Relaxed point defects in GaAl7O12 (R-3)

Each is one defect in a periodic cell, named by the atoms that it adds and removes. Nearby atoms may have rearranged, and its site needn't be the most stable one. Unless it was free, the lattice is the bulk crystal's, which may come from another functional.

One interstitial C atom (Al28CGa4O48, charge -2), loosely relaxed in r2SCAN:
81
Lattice="-4.7878 -8.2928 0 -9.5756 0 0 0 -5.5285 -8.7039" pbc="T T T"
Al -9.577 -8.287 -8.57
Al -11.935 -12.429 -8.489
Al -4.806 -8.287 -8.486
Al -7.188 -12.438 -8.435
O -13.554 -12.229 -7.699
O -11.02 -11.019 -7.72
O -6.257 -11.016 -7.653
O -8.815 -9.757 -7.689
O -8.852 -12.369 -7.624
O -4.063 -9.745 -7.637
O -11.233 -8.175 -7.641
O -6.463 -8.159 -7.643
O -8.643 -6.915 -7.644
O -3.885 -6.928 -7.627
O -1.745 -5.663 -7.631
O -6.45 -5.632 -7.617
Al -11.944 -9.646 -6.85
Al -7.198 -9.658 -6.796
Al -4.8 -5.555 -6.769
Ga -9.577 -5.417 -6.736
Al -4.763 -10.97 -6.306
Al -7.189 -6.92 -6.292
Al -2.392 -6.913 -6.282
Ga -9.62 -11.068 -6.242
O -12.437 -10.88 -5.635
O -5.779 -9.558 -5.517
O -7.942 -8.397 -5.467
O -3.149 -8.397 -5.468
O -5.53 -6.822 -5.458
O -3.376 -5.564 -5.454
O -7.927 -10.906 -5.423
O -10.479 -9.592 -5.437
O -10.377 -6.914 -5.379
O -8.009 -5.604 -5.371
O -5.57 -4.327 -5.413
C -0.759 -4.283 -5.341
Al -9.557 -8.298 -4.588
Al -4.802 -8.293 -4.61
Al -2.482 -4.173 -4.593
Al -7.299 -4.128 -4.609
O -9.486 -3.263 -4.643
Al -11.962 -9.653 -4.197
Al -7.191 -9.676 -4.142
Al -9.659 -5.627 -4.078
Al -4.845 -5.575 -4.123
O -13.625 -9.581 -3.33
O -8.846 -9.536 -3.288
O -6.296 -8.291 -3.304
O -4.053 -7.04 -3.304
O -3.885 -4.22 -3.3
O -6.565 -2.898 -3.317
O -11.064 -8.329 -3.236
O -8.863 -7.08 -3.246
O -11.284 -5.473 -3.159
O -6.406 -5.464 -3.198
O -1.811 -2.854 -3.184
O -8.593 -4.44 -3.035
Al -9.586 -2.909 -2.753
Ga -4.83 -2.789 -2.493
Al -12.001 -6.942 -2.415
Al -7.2 -6.928 -2.407
Al -9.59 -8.303 -1.931
Ga -4.804 -8.348 -1.889
Al -7.207 -4.208 -1.89
Al -2.393 -4.165 -1.921
O -12.65 -8.184 -1.08
O -7.927 -8.217 -1.106
O -10.493 -6.928 -1.081
O -5.744 -6.904 -1.054
O -3.156 -5.647 -1.109
O -5.562 -4.05 -1.066
O -10.313 -4.05 -1.111
O -8.098 -2.758 -1.117
O -5.534 -1.48 -1.069
O -0.788 -1.54 -1.072
O -7.901 -5.71 -1.022
O -3.337 -2.802 -1.048
Al -9.568 -5.522 -0.255
Al -4.788 -5.528 -0.245
Al -7.195 -1.399 -0.242
Al -2.419 -1.399 -0.241

One interstitial C atom (Al28CGa4O48, charge -1, atomic moments summing to 0.7 μB), loosely relaxed in r2SCAN:
81
Lattice="-4.7878 -8.2928 0 -9.5756 0 0 0 -5.5285 -8.7039" pbc="T T T"
Al -11.927 -12.436 -8.442
Al -7.165 -12.411 -8.439
Al -9.589 -8.342 -8.45
Al -4.802 -8.229 -8.418
O -8.831 -12.362 -7.615
O -13.587 -12.241 -7.598
O -11.038 -11.047 -7.589
O -6.242 -11.019 -7.552
O -8.804 -9.788 -7.624
O -4.055 -9.732 -7.566
O -11.231 -8.201 -7.565
O -6.448 -8.143 -7.55
O -8.632 -6.957 -7.644
O -3.867 -6.917 -7.565
O -1.736 -5.677 -7.604
O -6.45 -5.626 -7.546
Ga -9.587 -5.521 -6.839
Al -11.974 -9.678 -6.741
Al -7.176 -9.652 -6.748
Al -4.782 -5.537 -6.695
Ga -9.577 -11.078 -6.196
Al -4.804 -11.056 -6.233
Al -7.177 -6.912 -6.248
Al -2.416 -6.933 -6.244
O -7.953 -8.42 -5.46
O -12.708 -10.963 -5.426
O -7.863 -10.96 -5.383
O -5.717 -9.68 -5.42
O -10.542 -9.648 -5.385
O -3.139 -8.449 -5.432
O -10.356 -6.828 -5.383
O -5.523 -6.813 -5.406
O -8.133 -5.556 -5.426
O -3.322 -5.532 -5.431
O -5.545 -4.319 -5.372
O -0.752 -4.243 -5.391
Al -9.586 -8.292 -4.566
Al -4.799 -8.306 -4.57
Al -7.224 -4.171 -4.58
Al -2.411 -4.195 -4.551
Al -11.991 -9.678 -4.088
Al -7.178 -9.706 -4.107
Al -9.597 -5.544 -4.118
Al -4.838 -5.616 -3.953
O -6.323 -8.299 -3.379
O -3.923 -7.115 -3.386
O -13.655 -9.648 -3.266
O -8.83 -9.538 -3.277
O -8.888 -7.039 -3.263
O -6.603 -5.426 -3.345
O -8.692 -4.167 -3.259
O -6.516 -2.897 -3.258
O -11.041 -8.328 -3.222
O -11.232 -5.432 -3.243
O -3.846 -4.22 -3.227
O -1.684 -2.906 -3.224
Al -7.249 -6.983 -2.452
Al -11.958 -6.922 -2.393
Al -9.592 -2.842 -2.395
Ga -4.799 -2.766 -2.416
Al -9.6 -8.294 -1.903
Al -7.189 -4.174 -1.902
Al -2.364 -4.164 -1.885
Ga -4.738 -8.457 -1.845
O -5.19 -5.981 -1.725
O -7.957 -8.24 -1.102
C -5.695 -7.068 -1.055
O -10.466 -6.911 -1.062
O -7.924 -5.653 -1.078
O -10.279 -4.097 -1.066
O -8.113 -2.772 -1.083
O -12.57 -8.197 -1.043
O -2.991 -5.614 -0.996
O -3.301 -2.795 -1.021
O -0.79 -1.68 -1.044
O -5.511 -1.426 -1.007
O -5.61 -3.863 -0.933
Al -9.556 -5.558 -0.205
Al -7.165 -1.408 -0.202
Al -2.416 -1.393 -0.213
Al -4.718 -5.365 -0.147

One interstitial C atom (Al28CGa4O48, charge +1, atomic moments summing to 0.8 μB), loosely relaxed in r2SCAN:
81
Lattice="-4.7878 -8.2928 0 -9.5756 0 0 0 -5.5285 -8.7039" pbc="T T T"
Al -11.929 -12.428 -8.484
Al -7.206 -12.435 -8.47
Al -9.573 -8.328 -8.497
Al -4.801 -8.26 -8.487
O -13.581 -12.222 -7.652
O -11.042 -11.023 -7.668
O -8.803 -9.783 -7.653
O -3.991 -9.714 -7.683
O -8.609 -6.978 -7.658
O -1.74 -5.688 -7.71
O -8.849 -12.363 -7.631
O -11.206 -8.155 -7.613
O -6.443 -8.173 -7.625
O -3.882 -6.917 -7.617
O -6.475 -5.631 -7.596
O -6.228 -11.076 -7.533
Ga -9.553 -5.556 -6.969
Al -11.89 -9.618 -6.796
Al -7.187 -9.64 -6.765
Al -4.815 -5.551 -6.775
Al -4.627 -10.777 -6.406
Al -7.192 -6.908 -6.275
Al -2.429 -6.896 -6.286
Ga -9.592 -11.062 -6.24
C -1.16 -4.309 -5.765
O -12.607 -10.877 -5.506
O -5.712 -9.597 -5.486
O -7.936 -8.394 -5.455
O -3.139 -8.389 -5.453
O -7.902 -10.925 -5.377
O -10.51 -9.592 -5.436
O -5.57 -6.812 -5.429
O -10.35 -6.748 -5.389
O -3.431 -5.571 -5.432
O -8.152 -5.519 -5.409
O -5.578 -4.308 -5.413
O -0.345 -3.675 -5.091
Al -9.572 -8.277 -4.589
Al -4.794 -8.278 -4.588
Al -7.218 -4.123 -4.594
Al -2.661 -4.188 -4.489
Al -7.178 -9.662 -4.102
Al -11.981 -9.641 -4.133
Al -4.888 -5.595 -4.111
Al -9.52 -5.622 -4.004
O -13.653 -9.611 -3.328
O -8.838 -9.513 -3.286
O -11.049 -8.284 -3.256
O -6.28 -8.28 -3.289
O -4.046 -7.027 -3.292
O -11.231 -5.391 -3.298
O -6.529 -2.875 -3.295
O -8.835 -7.058 -3.238
O -6.486 -5.43 -3.237
O -8.648 -4.192 -3.217
O -3.932 -4.239 -3.234
O -1.738 -2.878 -3.22
Ga -4.825 -2.747 -2.471
Al -11.971 -6.899 -2.438
Al -7.187 -6.93 -2.4
Al -9.593 -2.783 -2.435
Al -9.583 -8.29 -1.922
Ga -4.786 -8.312 -1.89
Al -7.205 -4.165 -1.915
Al -2.38 -4.135 -1.892
O -12.651 -8.177 -1.063
O -7.92 -8.19 -1.111
O -10.496 -6.897 -1.102
O -5.744 -6.873 -1.056
O -7.919 -5.66 -1.066
O -3.117 -5.645 -1.127
O -10.301 -4.053 -1.09
O -8.115 -2.761 -1.112
O -3.322 -2.778 -1.068
O -0.759 -1.562 -1.085
O -5.528 -1.464 -1.061
O -5.573 -4.05 -1.038
Al -4.76 -5.518 -0.3
Al -2.422 -1.395 -0.259
Al -9.568 -5.536 -0.232
Al -7.175 -1.404 -0.245

One interstitial C atom (Al28CGa4O48, charge +3, atomic moments summing to 0.7 μB), loosely relaxed in r2SCAN:
81
Lattice="-4.7878 -8.2928 0 -9.5756 0 0 0 -5.5285 -8.7039" pbc="T T T"
Al -4.601 -11.03 -8.685
Al -11.897 -12.458 -8.456
Al -9.574 -8.298 -8.455
Al -7.26 -12.376 -8.399
Al -4.707 -8.162 -8.368
O -8.794 -9.775 -7.666
O -6.395 -8.216 -7.664
O -1.661 -5.573 -7.72
O -13.533 -12.279 -7.567
O -8.879 -12.33 -7.634
O -6.202 -11.064 -7.614
O -11.058 -11.024 -7.632
O -4.057 -9.708 -7.599
O -11.222 -8.145 -7.612
O -8.587 -6.957 -7.622
O -3.803 -6.845 -7.608
O -6.425 -5.661 -7.605
Al -7.163 -9.657 -6.787
Al -11.949 -9.635 -6.769
Ga -9.562 -5.538 -6.826
Al -4.781 -5.516 -6.797
Al -7.153 -6.908 -6.265
Al -2.376 -6.906 -6.281
Ga -9.564 -11.043 -6.223
Al -4.8 -11.034 -6.175
O -12.698 -10.897 -5.46
O -7.898 -8.397 -5.461
O -3.114 -8.39 -5.456
O -5.476 -6.809 -5.456
O -3.273 -5.489 -5.495
O -7.838 -10.935 -5.434
O -10.526 -9.628 -5.403
O -5.71 -9.65 -5.438
O -10.324 -6.789 -5.427
O -8.037 -5.549 -5.352
O -5.546 -4.326 -5.387
O -0.701 -4.231 -5.392
Al -7.225 -4.065 -4.689
Al -9.564 -8.267 -4.612
Al -4.761 -8.298 -4.623
Al -2.353 -4.134 -4.585
Al -4.641 -5.576 -4.247
Al -7.154 -9.664 -4.142
Al -11.971 -9.648 -4.113
Al -9.596 -5.528 -4.127
O -13.636 -9.617 -3.321
O -8.799 -9.477 -3.293
O -6.266 -8.274 -3.278
O -8.914 -7.019 -3.287
O -3.973 -7.038 -3.336
O -11.228 -5.404 -3.253
O -8.648 -4.166 -3.277
O -3.827 -4.191 -3.313
O -6.514 -2.956 -3.271
O -1.687 -2.864 -3.252
O -11.046 -8.325 -3.223
O -6.35 -5.598 -3.102
Ga -4.753 -2.722 -2.556
Al -7.373 -7.086 -2.457
Al -11.932 -6.898 -2.42
Al -9.634 -2.763 -2.437
Ga -4.707 -8.364 -1.957
C -5.488 -5.57 -2.03
Al -9.641 -8.32 -1.917
Al -2.38 -4.156 -1.92
Al -7.411 -4.094 -1.934
O -5.605 -4.421 -1.283
O -5.606 -6.69 -1.202
O -12.641 -8.176 -1.052
O -7.913 -8.18 -1.1
O -10.494 -6.916 -1.077
O -7.932 -5.674 -1.108
O -3.111 -5.632 -1.059
O -10.296 -4.027 -1.098
O -8.136 -2.726 -1.094
O -5.515 -1.567 -1.064
O -0.756 -1.522 -1.086
O -3.357 -2.805 -1.049
Al -9.602 -5.513 -0.227
Al -7.169 -1.403 -0.216
Al -2.377 -1.371 -0.246

One interstitial Fe atom (Al28FeGa4O48, charge +2), relaxed in r2SCAN:
81
Lattice="-4.7878 -8.2928 0 -9.5756 0 0 0 -5.5285 -8.7039" pbc="T T T"
Al -11.94 -12.433 -8.467
Al -7.201 -12.42 -8.467
Al -9.581 -8.323 -8.466
O -13.602 -12.265 -7.64
O -8.844 -12.341 -7.648
O -11.05 -11.05 -7.647
O -6.237 -11.053 -7.594
O -8.827 -9.784 -7.648
O -4.038 -9.734 -7.618
O -11.247 -8.172 -7.593
O -6.408 -8.221 -7.617
O -8.605 -6.967 -7.639
O -3.912 -6.927 -7.617
O -6.45 -5.657 -7.594
O -1.728 -5.65 -7.64
Al -11.92 -9.696 -6.785
Al -7.221 -9.71 -6.785
Ga -9.575 -5.53 -6.829
Al -4.793 -5.479 -6.786
Fe -4.786 -8.295 -6.528
Al -4.778 -11.11 -6.271
Al -7.228 -6.894 -6.271
Al -2.35 -6.881 -6.271
Ga -9.573 -11.059 -6.227
O -12.697 -10.932 -5.463
O -7.901 -8.418 -5.463
O -3.335 -5.536 -5.464
O -7.844 -10.94 -5.417
O -5.66 -9.663 -5.44
O -10.543 -9.623 -5.418
O -3.164 -8.369 -5.439
O -5.534 -6.856 -5.438
O -10.32 -6.806 -5.409
O -8.097 -5.54 -5.409
O -5.545 -4.325 -5.417
O -0.728 -4.248 -5.41
Al -9.567 -8.267 -4.591
Al -7.208 -4.156 -4.59
Al -2.371 -4.17 -4.59
Al -4.786 -8.294 -4.29
Al -11.97 -9.677 -4.104
Al -7.18 -9.673 -4.105
Al -9.574 -5.53 -4.104
Al -4.783 -5.531 -4.105
O -8.824 -9.497 -3.308
O -11.055 -8.292 -3.262
O -8.848 -7.018 -3.265
O -11.226 -5.414 -3.264
O -6.441 -5.432 -3.263
O -8.647 -4.157 -3.264
O -3.809 -4.195 -3.307
O -6.513 -2.897 -3.308
O -1.65 -2.864 -3.264
O -13.61 -9.592 -3.244
O -6.288 -8.297 -3.244
O -4.037 -6.992 -3.245
Ga -4.786 -2.765 -2.611
Al -11.946 -6.895 -2.414
Al -7.206 -6.901 -2.415
Al -9.571 -2.794 -2.415
Al -9.576 -8.267 -1.938
Al -7.202 -4.165 -1.938
Al -2.366 -4.16 -1.938
Ga -4.786 -8.296 -1.742
O -7.923 -8.197 -1.089
O -10.5 -6.904 -1.089
O -7.922 -5.648 -1.09
O -3.132 -5.629 -1.09
O -5.535 -4.069 -1.108
O -10.3 -4.043 -1.088
O -8.092 -2.769 -1.09
O -3.284 -2.764 -1.109
O -5.539 -1.469 -1.109
O -12.636 -8.165 -1.045
O -5.763 -6.866 -1.046
O -0.748 -1.565 -1.045
Al -9.574 -5.531 -0.249
Al -4.79 -5.53 -0.249
Al -7.178 -1.383 -0.248
Al -2.392 -1.388 -0.248
Al -4.786 -2.766 -0.063

One interstitial Fe atom (Al28FeGa4O48, charge +4, atomic moments summing to 2 μB), loosely relaxed in r2SCAN:
81
Lattice="-4.7878 -8.2928 0 -9.5756 0 0 0 -5.5285 -8.7039" pbc="T T T"
Al -11.936 -12.425 -8.471
Al -7.21 -12.42 -8.471
Al -9.576 -8.33 -8.47
O -8.841 -12.332 -7.645
O -13.603 -12.241 -7.645
O -11.044 -11.058 -7.645
O -6.217 -11.045 -7.584
O -8.837 -9.785 -7.644
O -4.042 -9.628 -7.587
O -6.316 -8.271 -7.586
O -11.264 -8.158 -7.585
O -8.584 -6.978 -7.643
O -4.003 -6.982 -7.587
O -6.453 -5.679 -7.585
O -1.746 -5.661 -7.644
Al -11.871 -9.711 -6.789
Al -7.258 -9.745 -6.788
Ga -9.574 -5.53 -6.836
Al -4.805 -5.428 -6.79
Fe -4.786 -8.295 -6.528
Al -4.767 -11.161 -6.267
Al -7.277 -6.879 -6.268
Al -2.314 -6.845 -6.268
Ga -9.574 -11.059 -6.22
O -12.695 -10.91 -5.472
O -5.569 -9.608 -5.47
O -7.883 -8.431 -5.471
O -3.256 -8.319 -5.47
O -5.53 -6.962 -5.47
O -3.355 -5.545 -5.473
O -7.826 -10.928 -5.413
O -10.564 -9.611 -5.414
O -10.31 -6.804 -5.412
O -8.103 -5.532 -5.412
O -5.545 -4.348 -5.412
O -0.732 -4.258 -5.412
Al -9.572 -8.259 -4.586
Al -7.212 -4.164 -4.586
Al -2.363 -4.169 -4.586
Al -4.787 -8.295 -4.206
Al -11.957 -9.709 -4.066
Al -7.214 -9.669 -4.065
Al -9.573 -5.53 -4.09
Al -4.762 -5.504 -4.066
O -8.848 -9.489 -3.311
O -11.079 -8.286 -3.28
O -8.851 -7.023 -3.265
O -6.434 -5.455 -3.28
O -11.228 -5.408 -3.265
O -8.642 -4.158 -3.265
O -3.79 -4.18 -3.31
O -6.509 -2.921 -3.312
O -1.632 -2.848 -3.281
O -13.592 -9.594 -3.228
O -6.298 -8.312 -3.228
O -4.044 -6.976 -3.23
Ga -4.787 -2.766 -2.647
Al -11.942 -6.885 -2.414
Al -7.216 -6.904 -2.414
Al -9.563 -2.801 -2.414
Al -9.584 -8.26 -1.939
Al -7.205 -4.176 -1.939
Al -2.356 -4.157 -1.938
Ga -4.786 -8.295 -1.706
O -7.94 -8.213 -1.072
O -10.506 -6.903 -1.089
O -7.919 -5.653 -1.088
O -3.138 -5.606 -1.073
O -5.528 -4.085 -1.123
O -10.296 -4.038 -1.088
O -8.069 -2.775 -1.072
O -3.274 -2.749 -1.125
O -5.556 -1.467 -1.125
O -12.639 -8.14 -1.041
O -5.782 -6.881 -1.042
O -0.724 -1.572 -1.041
Al -4.81 -5.557 -0.287
Al -9.574 -5.531 -0.263
Al -7.19 -1.352 -0.287
Al -2.358 -1.391 -0.287
Al -4.785 -2.766 -0.147

One interstitial Fe atom (Al28FeGa4O48, atomic moments summing to 3.9 μB), loosely relaxed in r2SCAN:
81
Lattice="-4.7878 -8.2928 0 -9.5756 0 0 0 -5.5285 -8.7039" pbc="T T T"
Fe -0.01 -5.516 -8.684
Al -11.908 -12.41 -8.457
Al -7.25 -12.369 -8.468
Al -9.608 -8.351 -8.456
Al -4.795 -8.28 -8.471
O -13.533 -12.102 -7.681
O -8.528 -7.11 -7.666
O -1.906 -5.627 -7.685
O -8.89 -12.335 -7.645
O -11.058 -11.002 -7.642
O -6.269 -11.049 -7.573
O -8.816 -9.793 -7.642
O -4.07 -9.716 -7.607
O -11.244 -8.165 -7.567
O -6.401 -8.192 -7.605
O -3.914 -6.929 -7.607
O -6.459 -5.623 -7.566
Al -11.994 -9.657 -6.778
Al -7.181 -9.654 -6.781
Al -4.793 -5.527 -6.78
Ga -9.572 -5.534 -6.496
Al -4.792 -11.03 -6.3
Al -7.172 -6.918 -6.295
Al -2.425 -6.9 -6.3
Ga -9.585 -11.044 -6.221
O -12.705 -10.939 -5.455
O -5.73 -9.659 -5.457
O -7.935 -8.402 -5.453
O -3.14 -8.4 -5.457
O -5.521 -6.787 -5.455
O -3.331 -5.502 -5.458
O -7.867 -10.934 -5.406
O -10.542 -9.612 -5.405
O -5.56 -4.296 -5.405
O -10.406 -6.807 -5.302
O -8.057 -5.582 -5.299
O -0.715 -4.17 -5.305
Al -4.797 -8.284 -4.718
Al -9.578 -8.274 -4.564
Al -7.202 -4.126 -4.564
Al -2.402 -4.145 -4.566
Al -7.181 -9.668 -4.129
Al -11.984 -9.647 -4.126
Al -4.809 -5.521 -4.128
Al -9.589 -5.51 -3.97
O -13.669 -9.603 -3.357
O -6.313 -8.223 -3.362
O -3.998 -6.994 -3.358
O -8.827 -9.499 -3.291
O -3.843 -4.18 -3.292
O -6.516 -2.859 -3.29
O -11.059 -8.297 -3.226
O -8.869 -7.009 -3.232
O -11.245 -5.388 -3.23
O -6.444 -5.393 -3.231
O -8.651 -4.138 -3.231
O -1.683 -2.848 -3.229
Ga -4.799 -2.751 -2.476
Al -11.958 -6.887 -2.4
Al -7.221 -6.876 -2.405
Al -9.588 -2.77 -2.399
Ga -4.815 -8.261 -2.167
Al -9.598 -8.269 -1.916
Al -7.199 -4.143 -1.916
Al -2.391 -4.131 -1.917
O -7.933 -8.17 -1.142
O -10.485 -6.871 -1.083
O -5.825 -6.726 -1.053
O -7.971 -5.612 -1.086
O -3.138 -5.623 -1.14
O -10.313 -4.063 -1.083
O -5.565 -4.007 -1.055
O -8.113 -2.752 -1.135
O -3.325 -2.785 -1.055
O -5.502 -1.459 -1.052
O -12.531 -8.172 -1.033
O -0.832 -1.644 -1.038
Al -9.591 -5.514 -0.221
Al -4.768 -5.442 -0.241
Al -7.139 -1.434 -0.228
Al -2.484 -1.376 -0.238

One interstitial Fe atom (Al28FeGa4O48, charge -2), loosely relaxed in r2SCAN:
81
Lattice="-4.7878 -8.2928 0 -9.5756 0 0 0 -5.5285 -8.7039" pbc="T T T"
Al -11.916 -12.443 -8.496
Al -7.373 -12.342 -8.508
Al -9.599 -8.355 -8.483
Al -4.785 -8.256 -8.474
Fe -5.304 -13.061 -8.335
O -13.43 -11.985 -7.704
O -2.089 -5.682 -7.707
O -8.945 -12.338 -7.641
O -11.062 -11.004 -7.649
O -8.821 -9.806 -7.634
O -4.069 -9.68 -7.632
O -11.239 -8.184 -7.576
O -6.368 -8.215 -7.591
O -8.461 -7.234 -7.602
O -3.966 -6.957 -7.572
O -6.458 -5.65 -7.561
O -6.298 -11.029 -7.548
Al -12.017 -9.664 -6.782
Al -7.173 -9.657 -6.755
Al -4.795 -5.545 -6.757
Ga -9.427 -5.836 -6.706
Al -4.806 -11.087 -6.294
Al -7.089 -6.979 -6.272
Al -2.449 -6.909 -6.32
Ga -9.593 -11.047 -6.227
O -12.701 -10.94 -5.456
O -7.88 -10.942 -5.399
O -5.7 -9.668 -5.409
O -10.537 -9.623 -5.408
O -7.908 -8.428 -5.43
O -3.143 -8.405 -5.423
O -10.376 -6.847 -5.366
O -5.503 -6.816 -5.396
O -8.045 -5.614 -5.364
O -3.342 -5.51 -5.448
O -5.558 -4.306 -5.42
O -0.718 -4.173 -5.286
Al -9.569 -8.287 -4.563
Al -2.385 -4.157 -4.588
Al -7.208 -4.142 -4.593
Al -4.782 -8.301 -4.492
Al -7.146 -9.672 -4.11
Al -11.995 -9.646 -4.12
Al -4.798 -5.554 -4.098
Al -9.599 -5.494 -4.096
O -13.629 -9.595 -3.271
O -8.814 -9.505 -3.293
O -11.021 -8.295 -3.263
O -6.286 -8.276 -3.295
O -8.852 -6.991 -3.279
O -4.008 -7.009 -3.306
O -11.238 -5.419 -3.272
O -6.484 -5.357 -3.303
O -3.848 -4.18 -3.296
O -8.651 -4.144 -3.261
O -6.509 -2.855 -3.303
O -1.692 -2.879 -3.243
Al -7.167 -6.894 -2.461
Ga -4.799 -2.742 -2.479
Al -11.975 -6.908 -2.435
Al -9.58 -2.777 -2.434
Al -9.597 -8.249 -1.937
Al -7.202 -4.166 -1.929
Al -2.367 -4.13 -1.949
Ga -4.762 -8.337 -1.606
O -5.84 -6.46 -1.266
O -7.94 -8.145 -1.176
O -3.099 -5.607 -1.18
O -12.408 -8.213 -1.11
O -10.469 -6.867 -1.094
O -8.03 -5.59 -1.083
O -10.312 -4.105 -1.105
O -5.564 -3.944 -1.071
O -8.097 -2.777 -1.124
O -3.313 -2.776 -1.071
O -0.839 -1.782 -1.108
O -5.483 -1.444 -1.054
Al -4.717 -5.374 -0.317
Al -2.428 -1.359 -0.291
Al -9.634 -5.506 -0.221
Al -7.142 -1.436 -0.224

One interstitial Fe atom (Al28FeGa4O48, charge -4), loosely relaxed in r2SCAN:
81
Lattice="-4.7878 -8.2928 0 -9.5756 0 0 0 -5.5285 -8.7039" pbc="T T T"
Al -4.799 -8.248 -8.639
Al -9.598 -8.374 -8.457
Al -11.795 -12.43 -8.367
Al -7.194 -12.42 -8.394
O -8.849 -12.358 -7.598
O -10.978 -10.993 -7.579
O -8.779 -9.803 -7.619
O -4.061 -9.69 -7.62
O -11.244 -8.177 -7.578
O -6.398 -8.216 -7.609
O -8.544 -7.184 -7.576
O -3.941 -6.969 -7.599
O -1.968 -5.703 -7.579
O -6.201 -11.051 -7.532
O -6.436 -5.689 -7.524
O -13.276 -12.054 -7.39
Ga -9.608 -5.577 -7.073
Al -11.991 -9.656 -6.778
Al -7.138 -9.671 -6.778
Al -4.786 -5.574 -6.765
Al -4.751 -11.059 -6.253
Al -7.175 -6.943 -6.272
Al -2.435 -6.933 -6.274
Ga -9.575 -11.053 -5.999
O -7.601 -10.97 -5.464
O -10.644 -9.388 -5.45
O -3.354 -5.529 -5.458
O -12.669 -10.892 -5.394
O -5.641 -9.642 -5.417
O -7.903 -8.448 -5.437
O -3.195 -8.385 -5.437
O -5.537 -6.892 -5.419
O -10.36 -6.788 -5.428
O -8.104 -5.621 -5.386
O -5.683 -4.534 -5.447
O -0.692 -4.242 -5.402
Al -4.779 -8.282 -4.58
Al -9.569 -8.212 -4.577
Al -7.264 -4.201 -4.6
Al -2.328 -4.221 -4.59
Al -7.118 -9.685 -4.156
Al -9.584 -5.551 -4.191
Al -12.021 -9.615 -4.126
Al -4.822 -5.624 -4.131
Ga -4.801 -2.772 -3.643
O -3.968 -7.023 -3.394
O -13.685 -9.675 -3.315
O -8.754 -9.421 -3.263
O -6.33 -8.265 -3.315
O -8.861 -6.995 -3.27
O -11.202 -5.452 -3.287
O -3.791 -4.315 -3.272
O -8.679 -4.198 -3.296
O -6.636 -2.869 -3.252
O -11.048 -8.291 -3.215
O -6.458 -5.414 -3.223
O -1.675 -2.913 -3.246
Al -11.992 -6.904 -2.375
Al -7.245 -6.868 -2.35
Al -9.596 -2.916 -2.396
Ga -4.983 -8.581 -1.965
Al -9.608 -8.343 -1.876
Al -7.139 -4.132 -1.901
Al -2.446 -4.101 -1.897
O -7.928 -8.187 -1.103
O -8.018 -5.569 -1.101
O -3.103 -5.612 -1.121
O -10.316 -4.144 -1.078
O -8.143 -2.776 -1.118
O -0.903 -1.825 -1.085
O -12.345 -8.17 -0.97
O -10.408 -6.865 -1.04
O -5.982 -6.608 -0.99
O -5.603 -3.997 -1.017
O -3.289 -2.792 -1.013
O -5.535 -1.425 -0.997
Fe -4.396 -7.45 -0.334
Al -9.543 -5.527 -0.154
Al -4.828 -5.324 -0.194
Al -7.149 -1.433 -0.194
Al -2.469 -1.42 -0.207

One interstitial Fe atom (Al28FeGa4O48, charge -3, atomic moments summing to 1 μB), loosely relaxed in r2SCAN:
81
Lattice="-4.7878 -8.2928 0 -9.5756 0 0 0 -5.5285 -8.7039" pbc="T T T"
Fe -5.176 -13.387 -8.534
Al -11.926 -12.4 -8.488
Al -7.268 -12.356 -8.469
Al -9.594 -8.337 -8.462
Al -4.799 -8.267 -8.548
O -8.869 -12.361 -7.699
O -13.542 -12.045 -7.74
O -11.115 -11.021 -7.702
O -8.814 -9.749 -7.69
O -4.057 -9.685 -7.655
O -2.026 -5.694 -7.679
O -6.27 -10.987 -7.619
O -11.257 -8.176 -7.591
O -6.372 -8.219 -7.624
O -8.459 -7.193 -7.6
O -3.967 -6.943 -7.627
O -6.466 -5.64 -7.591
Al -11.946 -9.715 -6.823
Al -7.261 -9.678 -6.815
Al -4.779 -5.449 -6.823
Ga -9.454 -5.768 -6.633
Al -4.812 -11.052 -6.348
Al -7.088 -6.978 -6.314
Al -2.46 -6.929 -6.334
O -12.72 -10.946 -5.491
O -3.34 -5.53 -5.471
O -7.735 -10.961 -5.433
O -5.686 -9.665 -5.44
O -10.593 -9.51 -5.429
O -7.901 -8.423 -5.445
O -3.164 -8.401 -5.447
O -5.505 -6.832 -5.431
O -8.051 -5.618 -5.357
O -5.626 -4.406 -5.446
O -0.697 -4.213 -5.356
O -10.39 -6.831 -5.347
Ga -9.579 -11.058 -5.062
Al -4.79 -8.302 -4.628
Al -2.342 -4.214 -4.572
Al -7.266 -4.143 -4.568
Al -9.548 -8.234 -4.532
Al -12.037 -9.616 -4.127
Al -7.107 -9.647 -4.12
Al -4.801 -5.604 -4.117
Al -9.589 -5.502 -4.066
O -13.694 -9.593 -3.308
O -6.252 -8.223 -3.326
O -3.979 -7.063 -3.338
O -8.85 -6.934 -3.261
O -11.181 -5.442 -3.26
O -6.481 -5.357 -3.289
O -3.718 -4.414 -3.253
O -8.717 -4.167 -3.253
O -8.677 -9.286 -3.226
O -11.035 -8.292 -3.236
O -1.676 -2.873 -3.234
O -6.782 -2.841 -3.248
Ga -4.806 -2.75 -2.7
Al -11.936 -6.89 -2.405
Al -7.199 -6.852 -2.427
Al -9.601 -2.797 -2.388
Ga -4.767 -8.308 -1.967
Al -9.563 -8.243 -1.902
Al -2.383 -4.153 -1.923
Al -7.227 -4.125 -1.918
O -5.762 -6.567 -1.281
O -3.115 -5.64 -1.159
O -12.535 -8.177 -1.069
O -7.889 -8.125 -1.15
O -10.473 -6.875 -1.086
O -7.973 -5.589 -1.083
O -10.321 -4.069 -1.086
O -5.565 -3.96 -1.119
O -3.321 -2.773 -1.105
O -8.142 -2.733 -1.125
O -0.835 -1.647 -1.052
O -5.511 -1.435 -1.083
Al -4.766 -5.389 -0.299
Al -2.488 -1.376 -0.267
Al -7.154 -1.414 -0.232
Al -9.599 -5.506 -0.055
